Relaxed structures: In0.125Al0.875As0.25Sb0.75/In0.0625Ga0.9375Sb on Al0.8125Ga0.1875Sb(001)

Each layer is strained to the substrate's lattice, and an alloy is one quasirandom cell.

Bulk In0.125Al0.875As0.25Sb0.75, strained in its (001) plane (14 Al, 4 As, 2 In and 12 Sb atoms), relaxed in r2SCAN+rVV10:
32
Lattice="8.7031 0 0 0 8.7031 0 0 0 12.0186" pbc="T T T"
Al 4.392 4.347 0.733
In 8.667 4.363 0.698
Al 4.365 8.7 0.917
Al 8.695 8.687 0.908
As 2.164 8.635 2.203
As 6.547 0.018 2.279
Sb 2.243 4.424 2.285
Sb 6.465 4.331 2.372
Al 2.178 6.674 3.714
Al 6.526 6.655 3.691
Al 6.615 2.047 3.777
In 2.094 2.055 3.807
Sb 4.369 6.599 5.246
Sb 8.686 6.57 5.239
Sb 4.455 2.124 5.319
As 8.584 2.116 5.306
Al 8.668 4.248 6.645
Al 4.366 4.371 6.731
Al 8.584 0.082 6.767
Al 4.472 8.697 6.863
Sb 2.166 0.017 8.2
As 6.54 0.01 8.234
Sb 2.147 4.33 8.227
Sb 6.541 4.347 8.267
Al 6.514 2.041 9.69
Al 2.176 6.558 9.739
Al 6.531 6.666 9.661
Al 2.192 2.141 9.772
Sb 8.685 2.028 11.229
Sb 8.677 6.674 11.204
Sb 4.374 2.117 11.301
Sb 4.384 6.578 11.273

Bulk In0.0625Ga0.9375Sb, strained in its (001) plane (In0.0625Ga0.9375Sb), relaxed in r2SCAN+rVV10:
{"group": "P-4m2", "cell": {"a": 8.703, "c": 12.239}, "sites": [["Ga", "1b", 0.5, 0.5, 0], ["Ga", "1c", 0.5, 0.5, 0.5], ["Ga", "1d", 0, 0, 0.5], ["Ga", "2g", 0, 0.5, 0.4999], ["Ga", "2g", 0, 0.5, 0.9997], ["Ga", "8l", 0.2516, 0.252, 0.2519], ["In", "1a", 0, 0, 0], ["Sb", "4j", 0, 0.25, 0.3751], ["Sb", "4j", 0, 0.2598, 0.8686], ["Sb", "4k", 0.25, 0.5, 0.1249], ["Sb", "4k", 0.2516, 0.5, 0.6231]]}

A superlattice of the two layers (20 Al, 7 As, 22 Ga, 6 In and 41 Sb atoms), relaxed in r2SCAN:
96
Lattice="8.7031 0 0 0 8.7031 0 0 0 36.3952" pbc="T T T"
In 8.698 4.364 0.667
Al 4.367 4.333 0.789
Al 8.695 8.684 0.845
Al 4.37 0.003 0.896
As 6.559 0.021 2.244
As 2.156 8.635 2.168
Sb 6.493 4.327 2.35
Sb 2.224 4.424 2.317
Al 2.173 6.69 3.703
Al 6.535 6.659 3.662
In 2.086 2.039 3.798
Al 6.627 2.044 3.755
Sb 4.375 6.603 5.219
Sb 8.683 6.576 5.224
Sb 4.46 2.121 5.292
As 8.582 2.112 5.297
Al 8.669 4.251 6.625
Al 4.368 4.372 6.705
Al 8.582 0.082 6.751
Al 4.474 8.698 6.841
Sb 2.165 0.018 8.178
As 6.542 0.012 8.209
Sb 2.149 4.332 8.206
Sb 6.542 4.349 8.244
Al 6.536 6.672 9.632
Al 6.521 2.038 9.662
Al 2.171 6.561 9.718
Al 2.187 2.141 9.75
Sb 8.682 2.03 11.217
Sb 4.388 6.594 11.232
Sb 8.672 6.678 11.189
Sb 4.379 2.106 11.26
Al 4.405 4.35 12.673
In 8.643 4.367 12.708
Al 4.367 8.702 12.914
Al 8.694 8.689 12.919
Sb 2.273 4.433 14.215
As 2.172 8.643 14.211
As 6.54 0.024 14.297
Sb 6.421 4.34 14.368
Al 2.212 6.645 15.677
Al 6.496 6.656 15.706
In 2.121 2.104 15.772
Al 6.589 2.066 15.789
As 8.606 2.235 17.22
Sb 0.007 6.478 17.151
Sb 4.347 6.594 17.289
Sb 4.434 2.119 17.364
In 8.685 0.078 18.746
Ga 8.675 4.276 18.666
Ga 4.361 4.367 18.774
Ga 4.358 8.691 18.903
Sb 2.144 4.326 20.249
Sb 6.544 4.349 20.287
Sb 2.218 0.014 20.406
Sb 6.475 8.699 20.435
Ga 2.156 6.487 21.828
Ga 2.181 2.208 21.866
Ga 6.517 2.207 21.872
Ga 6.54 6.49 21.871
Sb -0.001 2.185 23.381
Sb 4.348 2.195 23.39
Sb 0.007 6.514 23.387
Sb 4.339 6.503 23.355
Ga 0.002 4.348 24.908
Ga 4.347 4.358 24.893
Ga 0.002 8.702 24.9
Ga 4.346 8.693 24.886
Sb 2.189 4.352 26.404
Sb 6.513 4.354 26.398
Sb 2.177 8.699 26.431
Sb 6.524 8.697 26.424
Ga 2.19 2.195 27.931
Ga 6.513 2.194 27.928
Ga 2.188 6.505 27.938
Ga 6.515 6.505 27.935
Sb 0.001 2.265 29.418
Sb 0 6.433 29.423
Sb 4.351 2.191 29.473
Sb 4.353 6.509 29.478
Ga 4.352 0.001 30.959
Ga 0.003 4.348 31.046
Ga 4.352 4.347 31.035
In 0.004 8.701 31.024
Sb 6.41 0.003 32.579
Sb 2.187 4.35 32.588
Sb 6.52 4.343 32.579
Sb 2.298 8.697 32.585
Ga 2.222 2.15 34.099
Ga 6.488 2.152 34.105
Ga 2.234 6.544 34.111
Ga 6.476 6.543 34.082
Sb 8.693 6.655 35.52
Sb 0.007 2.044 35.553
Sb 4.352 2.151 35.689
Sb 4.373 6.537 35.703
